Relaxed structures from a DFT study of the midpoint of the slip by 1/6[11-2] on (111) in a random fcc Ag0.75Pd0.25 alloy

They can include metastable forms and reference structures, such as a clean host or a free molecule. Learned potentials proposed many of the starting structures, and made any amorphous part.

The alloy (54 Ag and 18 Pd atoms), relaxed in r2SCAN with the slip held at 50% of its length:
72
Lattice="8.5911 -4.96 0 0 9.9201 0 0.7159 0.4133 14.0924" pbc="T T T"
Pd 5.724 -1.654 1.186
Ag 8.574 -1.689 1.156
Pd 1.436 0.821 1.207
Pd 4.31 0.818 1.229
Ag 7.142 0.831 1.21
Ag 2.849 3.243 1.157
Ag 5.71 3.277 1.178
Ag 8.61 3.315 1.189
Ag 1.423 5.786 1.193
Ag 4.297 5.782 1.173
Ag 7.156 5.792 1.167
Ag 2.906 8.306 1.197
Ag 8.62 -3.32 3.544
Pd 4.31 -0.821 3.515
Ag 7.132 -0.806 3.504
Ag 2.903 1.633 3.532
Pd 8.578 1.643 3.516
Pd 5.724 1.656 3.529
Ag 1.425 4.12 3.521
Ag 4.308 4.104 3.53
Ag 7.178 4.116 3.525
Ag 2.851 6.614 3.527
Ag 5.72 6.639 3.5
Ag 1.445 9.089 3.535
Ag 5.69 0.032 5.845
Ag 8.591 -0.009 5.839
Ag 7.15 2.486 5.834
Ag 4.283 7.458 5.848
Ag 7.186 -2.484 5.859
Ag 2.848 0.04 5.879
Pd 1.45 2.474 5.868
Pd 4.294 2.486 5.868
Ag 2.871 4.913 5.879
Ag 5.746 4.961 5.855
Pd 8.605 4.984 5.88
Ag 1.405 7.449 5.852
Ag 8.64 -1.672 8.187
Ag 5.72 -1.638 8.207
Pd 1.434 0.844 8.188
Pd 4.286 0.843 8.195
Ag 7.143 0.82 8.199
Pd 2.873 3.273 8.178
Ag 5.695 3.282 8.184
Ag 8.59 3.347 8.194
Ag 1.445 5.775 8.195
Ag 4.291 5.78 8.206
Ag 7.168 5.787 8.207
Ag 2.845 8.321 8.21
Ag 8.569 -3.341 10.548
Ag 4.277 -0.81 10.544
Ag 2.845 1.639 10.508
Ag 8.604 1.686 10.519
Ag 1.453 4.114 10.534
Ag 4.313 4.124 10.543
Pd 7.137 4.127 10.499
Ag 2.882 6.637 10.54
Pd 5.725 6.614 10.513
Pd 1.401 9.103 10.528
Ag 7.163 -0.847 10.571
Ag 5.728 1.659 10.56
Ag 5.04 -2.073 12.927
Pd 7.866 -2.07 12.947
Ag 0.743 0.448 12.946
Pd 2.134 2.889 12.932
Ag 7.868 2.911 12.905
Ag 0.699 5.344 12.931
Ag 3.57 5.334 12.939
Ag 6.443 5.363 12.879
Ag 2.157 7.875 12.925
Ag 6.428 0.414 12.996
Ag 3.589 0.482 12.981
Pd 5.02 2.891 12.959

The alloy (54 Ag and 18 Pd atoms), relaxed in r2SCAN with the slip held at 50% of its length:
72
Lattice="8.591 -4.96 0 0 9.92 0 -0.7159 0.4133 14.0924" pbc="T T T"
Ag 2.162 -1.215 1.306
Ag 4.984 -1.209 1.34
Ag 7.889 -1.245 1.327
Ag 0.744 1.239 1.323
Pd 3.587 1.247 1.309
Ag 6.426 1.271 1.333
Pd 2.175 3.704 1.312
Pd 5.004 3.711 1.337
Ag 7.885 3.714 1.344
Ag 0.734 6.192 1.3
Ag 3.57 6.154 1.294
Ag 6.43 6.182 1.326
Ag 2.162 2.05 3.643
Ag 0.727 4.541 3.65
Ag 3.59 4.532 3.643
Ag 7.903 -2.922 3.694
Pd 3.563 -0.406 3.655
Ag 6.424 -0.407 3.673
Ag 5.005 2.043 3.664
Pd 7.887 2.052 3.65
Ag 6.479 4.516 3.671
Ag 4.998 7.033 3.657
Ag 2.13 7.061 3.65
Pd 0.722 9.5 3.66
Pd 7.891 -4.535 5.995
Ag 3.579 -2.053 5.987
Ag 6.47 -2.073 6.003
Ag 2.146 0.422 5.969
Pd 4.993 0.402 5.985
Ag 7.858 0.414 5.973
Pd 0.732 2.9 6
Ag 6.43 2.89 6.003
Ag 2.142 5.351 6.007
Ag 5.031 5.359 6.01
Ag 0.683 7.88 5.973
Ag 3.575 2.876 6.05
Ag 2.134 -1.228 8.349
Ag 5.001 -1.221 8.317
Ag 7.916 -1.24 8.321
Pd 3.586 1.24 8.322
Ag 0.748 1.253 8.307
Ag 6.399 1.258 8.313
Pd 2.172 3.707 8.348
Ag 7.847 3.748 8.349
Ag 0.708 6.2 8.328
Ag 6.442 6.183 8.329
Pd 4.986 3.73 8.364
Ag 3.564 6.161 8.354
Ag 7.88 -2.933 10.664
Ag 3.559 -0.394 10.668
Ag 6.455 -0.402 10.664
Ag 2.155 2.056 10.657
Ag 4.998 2.114 10.652
Ag 7.878 2.117 10.678
Ag 0.759 4.535 10.662
Pd 3.578 4.547 10.675
Pd 6.419 4.554 10.662
Ag 2.138 7.023 10.704
Ag 5.006 7.008 10.669
Pd 0.714 9.505 10.678
Ag 6.446 -2.07 13.009
Pd 2.132 0.419 12.999
Ag 4.982 0.431 13.013
Ag 7.92 0.426 12.995
Ag 0.735 2.892 13.027
Ag 3.548 2.913 13.037
Ag 6.456 2.9 13.007
Ag 7.898 5.336 12.986
Pd 2.144 5.375 13.002
Ag 4.984 5.355 13
Pd 0.735 7.866 13.004
Ag 3.546 7.866 13.021

The alloy (54 Ag and 18 Pd atoms), relaxed in r2SCAN with the slip held at 50% of its length:
72
Lattice="8.591 -4.96 0 0 9.92 0 0 -0.8267 14.0925" pbc="T T T"
Ag 7.164 -4.169 1.231
Ag 1.465 0.847 1.22
Pd 4.285 0.861 1.228
Pd 2.876 3.313 1.223
Pd 5.73 3.284 1.234
Ag 4.296 5.734 1.221
Ag 1.45 5.781 1.219
Ag 0.021 8.247 1.249
Ag 2.872 -1.625 1.264
Ag 5.7 -1.643 1.28
Ag 7.136 0.841 1.255
Ag 0.006 3.317 1.253
Ag 2.874 0.801 3.635
Ag 1.443 3.307 3.636
Ag 4.303 3.291 3.605
Ag 7.191 3.291 3.639
Pd 0.007 5.785 3.626
Ag 2.846 5.813 3.637
Ag 5.72 5.791 3.635
Pd 4.284 -1.663 3.672
Ag 7.141 -1.641 3.665
Ag 0.034 0.799 3.667
Ag 5.714 0.799 3.651
Pd 1.442 8.258 3.657
Ag 7.185 -3.314 5.985
Ag 2.861 -0.817 5.97
Pd 5.711 -0.836 5.984
Ag 8.574 -0.822 5.958
Ag 4.289 1.638 6.035
Pd 1.444 1.659 5.989
Ag 7.148 1.655 5.983
Ag 2.859 4.105 5.992
Ag 5.746 4.116 5.989
Ag 1.402 6.64 5.96
Ag 4.297 6.621 5.982
Pd 0.015 9.106 5.98
Ag 5.718 -2.461 8.308
Ag 1.461 0.013 8.298
Pd 4.302 0.001 8.311
Ag 7.118 0.021 8.3
Ag 0.039 2.482 8.306
Pd 2.886 2.466 8.337
Pd 5.702 2.489 8.347
Ag 8.565 2.508 8.333
Ag 4.279 4.919 8.339
Ag 7.156 4.943 8.311
Ag 1.425 4.959 8.313
Ag 2.851 7.452 8.34
Ag 0.001 0.79 10.65
Ag 2.871 0.813 10.645
Ag 5.716 0.871 10.638
Ag 1.471 3.299 10.649
Pd 7.136 3.314 10.643
Ag 4.278 -1.637 10.658
Ag 7.169 -1.641 10.653
Pd 4.294 3.305 10.659
Ag 0.005 5.84 10.666
Ag 2.853 5.783 10.695
Ag 5.721 5.767 10.654
Pd 1.431 8.264 10.669
Ag 7.154 -3.3 13.004
Pd 2.856 -0.835 12.983
Ag 5.693 -0.815 13.009
Ag 1.449 1.661 12.999
Ag 4.273 1.663 13.014
Ag 7.165 1.665 12.993
Pd 2.865 4.134 12.982
Ag 5.711 4.111 12.969
Ag 0.03 4.163 12.984
Pd 1.45 6.627 13.001
Ag 4.262 6.614 13.013
Ag 0.027 9.062 12.962

The alloy (54 Ag and 18 Pd atoms), relaxed in r2SCAN with the slip held at 50% of its length:
72
Lattice="8.591 -4.96 0 0 9.92 0 0.7159 0.4133 14.0907" pbc="T T T"
Ag 8.6 -1.658 1.244
Ag 1.463 0.83 1.215
Ag 7.145 0.848 1.246
Pd 4.292 0.851 1.219
Pd 2.876 3.303 1.226
Pd 5.713 3.283 1.227
Ag 8.609 3.293 1.234
Ag 4.292 5.739 1.203
Ag 1.454 5.781 1.202
Ag 7.152 5.757 1.209
Ag 2.871 8.305 1.225
Ag 5.714 -1.627 1.252
Pd 4.283 -0.821 3.545
Ag 7.175 4.098 3.541
Ag 8.607 -3.34 3.585
Ag 7.161 -0.809 3.606
Ag 2.86 1.627 3.552
Ag 5.727 1.629 3.58
Pd 8.609 1.651 3.55
Ag 1.457 4.134 3.558
Ag 4.303 4.105 3.556
Ag 5.719 6.616 3.557
Ag 2.855 6.651 3.558
Pd 1.425 9.092 3.568
Ag 5.005 -2.054 5.949
Ag 0.68 5.367 5.936
Ag 7.901 -2.077 5.98
Pd 0.741 0.423 5.968
Ag 3.589 0.423 5.951
Pd 6.43 0.414 5.987
Pd 2.159 2.891 5.967
Ag 5.007 2.881 6.029
Ag 7.869 2.899 5.959
Ag 3.557 5.342 5.972
Ag 6.466 5.36 5.974
Ag 2.126 7.882 5.951
Ag 7.873 -3.739 8.299
Ag 3.568 -1.228 8.325
Ag 6.43 -1.224 8.293
Pd 5.017 1.243 8.308
Ag 2.179 1.253 8.284
Ag 7.834 1.264 8.29
Ag 0.756 3.721 8.292
Pd 3.601 3.708 8.324
Pd 6.421 3.728 8.335
Ag 2.138 6.198 8.299
Ag 4.994 6.159 8.319
Ag 0.691 8.708 8.321
Ag 6.437 -2.914 10.635
Ag 4.994 -0.396 10.645
Ag 7.885 -0.401 10.639
Ag 0.718 2.03 10.635
Ag 3.586 2.055 10.634
Ag 6.433 2.114 10.629
Ag 2.186 4.538 10.639
Pd 5.008 4.545 10.643
Pd 7.853 4.553 10.629
Pd 2.148 -0.415 10.657
Ag 3.569 7.022 10.679
Ag 0.72 7.08 10.655
Ag 0.744 0.383 12.948
Ag 4.98 -2.068 12.991
Ag 7.871 -2.061 12.983
Pd 3.574 0.409 12.97
Ag 6.412 0.431 12.995
Ag 2.164 2.899 12.994
Ag 4.988 2.903 13.006
Ag 7.881 2.909 12.987
Ag 0.744 5.401 12.974
Pd 3.579 5.369 12.973
Ag 6.426 5.35 12.951
Pd 2.165 7.864 12.986

The alloy (54 Ag and 18 Pd atoms), relaxed in r2SCAN with the slip held at 50% of its length:
72
Lattice="8.591 -4.96 0 0 9.92 0 -0.7159 0.4133 14.0917" pbc="T T T"
Ag 2.868 -1.616 1.212
Ag 5.704 -1.63 1.238
Ag 1.465 0.834 1.207
Pd 4.289 0.849 1.206
Ag 7.146 0.845 1.219
Ag 0.009 3.3 1.229
Pd 2.881 3.305 1.216
Pd 5.722 3.288 1.22
Ag 4.293 5.741 1.188
Ag 1.454 5.778 1.183
Ag 7.153 5.758 1.206
Ag 0.016 8.252 1.224
Pd 1.437 -0.83 3.549
Pd 4.278 -0.816 3.542
Ag 2.871 1.639 3.544
Ag 5.717 1.629 3.545
Ag 1.445 4.129 3.542
Ag 4.308 4.12 3.538
Ag 7.194 4.102 3.55
Pd 0.014 6.596 3.527
Ag 2.85 6.646 3.538
Ag 7.139 -0.82 3.567
Ag 0.027 1.622 3.581
Ag 5.718 6.617 3.551
Ag 4.297 -2.46 5.876
Ag 7.184 -2.495 5.897
Pd 0.005 0.003 5.882
Ag 2.847 0.023 5.881
Pd 5.713 -0.008 5.866
Pd 1.434 2.494 5.9
Ag 4.285 2.472 5.949
Ag 7.165 2.461 5.868
Ag 2.86 4.944 5.907
Ag 5.746 4.935 5.911
Ag -0.004 4.953 5.86
Ag 1.407 7.469 5.853
Ag 5 -1.216 8.272
Ag 7.91 -1.238 8.281
Ag 0.754 1.242 8.265
Pd 3.576 1.243 8.304
Ag 6.395 1.264 8.262
Pd 2.186 3.696 8.3
Pd 4.99 3.736 8.332
Ag 7.845 3.748 8.297
Ag 0.716 6.19 8.274
Ag 3.567 6.164 8.313
Ag 6.434 6.192 8.302
Ag 2.128 8.689 8.302
Ag 7.882 -2.929 10.626
Ag 3.559 -0.4 10.631
Ag 6.451 -0.4 10.622
Ag 2.155 2.056 10.623
Ag 5.003 2.113 10.618
Ag 7.878 2.118 10.633
Ag 0.759 4.536 10.617
Pd 3.579 4.545 10.636
Pd 6.423 4.555 10.627
Ag 5.004 7.01 10.63
Pd 0.713 9.505 10.643
Ag 2.132 7.021 10.662
Ag 7.905 5.344 12.942
Ag 4.996 5.352 12.944
Ag 6.438 -2.06 12.975
Pd 2.14 0.409 12.957
Ag 4.977 0.429 12.979
Ag 7.905 0.439 12.951
Ag 0.734 2.9 12.982
Ag 3.558 2.904 12.998
Ag 6.45 2.909 12.972
Pd 2.149 5.369 12.957
Pd 0.731 7.864 12.971
Ag 3.544 7.851 12.977

The alloy (54 Ag and 18 Pd atoms), relaxed in r2SCAN with the slip held at 50% of its length:
72
Lattice="8.591 -4.96 0 0 9.92 0 0 -0.8267 14.0922" pbc="T T T"
Ag 7.152 -4.163 1.193
Ag 2.87 -1.616 1.2
Ag 5.707 -1.631 1.219
Ag 1.465 0.834 1.191
Ag 7.146 0.846 1.209
Pd 4.293 0.851 1.191
Ag 0.01 3.299 1.21
Pd 2.879 3.305 1.198
Pd 5.721 3.287 1.209
Ag 4.29 5.742 1.176
Ag 1.451 5.779 1.174
Ag 0.015 8.252 1.217
Ag 5.716 -3.305 3.535
Pd 1.435 -0.831 3.534
Pd 4.284 -0.818 3.523
Ag 2.875 1.639 3.518
Ag 5.723 1.629 3.539
Ag 1.441 4.132 3.526
Ag 4.307 4.119 3.521
Ag 7.193 4.1 3.542
Pd 0.012 6.6 3.527
Ag 2.847 6.648 3.53
Ag 7.141 -0.821 3.554
Ag 0.026 1.621 3.566
Ag 2.863 0.008 5.839
Ag 4.296 -2.464 5.861
Ag 7.184 -2.488 5.879
Pd 0.012 0.007 5.869
Pd 5.709 -0.01 5.859
Ag 8.577 0.004 5.851
Pd 1.445 2.49 5.863
Ag 4.291 2.464 5.924
Ag 7.148 2.479 5.885
Ag 2.857 4.936 5.885
Ag 5.747 4.937 5.891
Ag 1.402 7.469 5.852
Ag 7.157 -4.154 8.203
Ag 2.848 -1.628 8.228
Ag 5.711 -1.625 8.194
Pd 4.292 0.833 8.194
Ag 7.122 0.839 8.192
Ag 1.453 0.858 8.164
Ag 0.037 3.315 8.191
Pd 2.885 3.289 8.224
Ag 8.572 3.319 8.248
Ag 4.284 5.746 8.226
Ag 1.438 5.792 8.215
Pd 5.703 3.289 8.261
Ag 4.283 -1.652 10.628
Ag 7.163 -1.644 10.605
Ag 0.016 0.783 10.602
Ag 2.872 0.812 10.597
Ag 5.711 0.893 10.592
Ag 8.585 0.897 10.62
Ag 1.461 3.304 10.606
Pd 4.284 3.316 10.608
Pd 7.143 3.328 10.616
Ag 5.727 5.749 10.611
Pd 1.444 8.255 10.647
Ag 2.849 5.77 10.654
Ag 5.708 4.109 12.934
Ag 0.026 4.162 12.938
Ag 0.032 9.065 12.934
Ag 7.155 -3.303 12.956
Pd 2.862 -0.831 12.951
Ag 5.696 -0.807 12.964
Ag 1.45 1.66 12.962
Ag 4.273 1.666 12.978
Ag 7.165 1.672 12.96
Pd 2.86 4.126 12.951
Pd 1.447 6.622 12.967
Ag 4.261 6.608 12.966

The alloy (54 Ag and 18 Pd atoms), relaxed in r2SCAN with the slip held at 50% of its length:
72
Lattice="8.591 -4.96 0 0 9.92 0 0.7159 0.4133 14.0887" pbc="T T T"
Ag 8.6 -1.661 1.198
Ag 5.702 -1.632 1.2
Ag 1.467 0.836 1.189
Pd 4.297 0.849 1.189
Ag 7.144 0.849 1.189
Pd 2.883 3.304 1.194
Pd 5.725 3.289 1.198
Ag 8.605 3.293 1.203
Ag 4.288 5.741 1.158
Ag 1.449 5.779 1.165
Ag 7.152 5.758 1.183
Ag 2.868 8.301 1.188
Pd 4.283 -0.822 3.515
Ag 7.138 -0.821 3.536
Ag 2.875 1.638 3.515
Ag 5.723 1.628 3.525
Pd 8.601 1.639 3.51
Ag 1.44 4.13 3.517
Ag 4.309 4.119 3.509
Ag 7.196 4.103 3.529
Ag 2.847 6.646 3.515
Ag 5.716 6.618 3.519
Pd 1.435 9.089 3.525
Ag 8.618 -3.335 3.558
Ag 2.861 0.007 5.835
Pd 5.708 -0.012 5.847
Ag 8.574 0.002 5.837
Ag 1.4 7.466 5.832
Ag 7.186 -2.486 5.868
Pd 1.448 2.488 5.867
Ag 4.29 2.462 5.915
Ag 7.146 2.477 5.862
Ag 2.859 4.937 5.872
Ag 5.749 4.945 5.874
Pd 8.606 4.973 5.857
Ag 4.295 7.453 5.85
Ag 8.633 -1.652 8.185
Ag 5.714 -1.634 8.182
Ag 1.463 0.842 8.173
Pd 4.298 0.825 8.184
Ag 7.111 0.844 8.171
Pd 2.891 3.296 8.216
Pd 5.7 3.311 8.221
Ag 8.565 3.334 8.2
Ag 4.279 5.747 8.221
Ag 1.431 5.79 8.192
Ag 7.157 5.769 8.19
Ag 2.851 8.28 8.213
Ag 8.583 -3.353 10.529
Ag 4.274 -0.797 10.542
Ag 7.172 -0.818 10.525
Ag 2.871 1.648 10.528
Ag 5.71 1.695 10.52
Ag 8.59 1.693 10.523
Ag 1.478 4.129 10.526
Pd 7.135 4.126 10.509
Ag 5.721 6.594 10.527
Pd 1.417 9.086 10.535
Pd 4.308 4.14 10.551
Ag 2.869 6.628 10.588
Ag 4.954 -2.083 12.931
Ag 7.871 -2.066 12.94
Ag 0.765 0.4 12.926
Ag 6.407 0.422 12.944
Ag 7.89 2.925 12.926
Ag 6.424 5.346 12.913
Ag 0.734 5.4 12.923
Pd 3.564 5.36 12.937
Pd 2.148 7.865 12.947
Pd 3.589 0.414 12.952
Ag 2.182 2.905 12.95
Ag 5 2.901 12.969
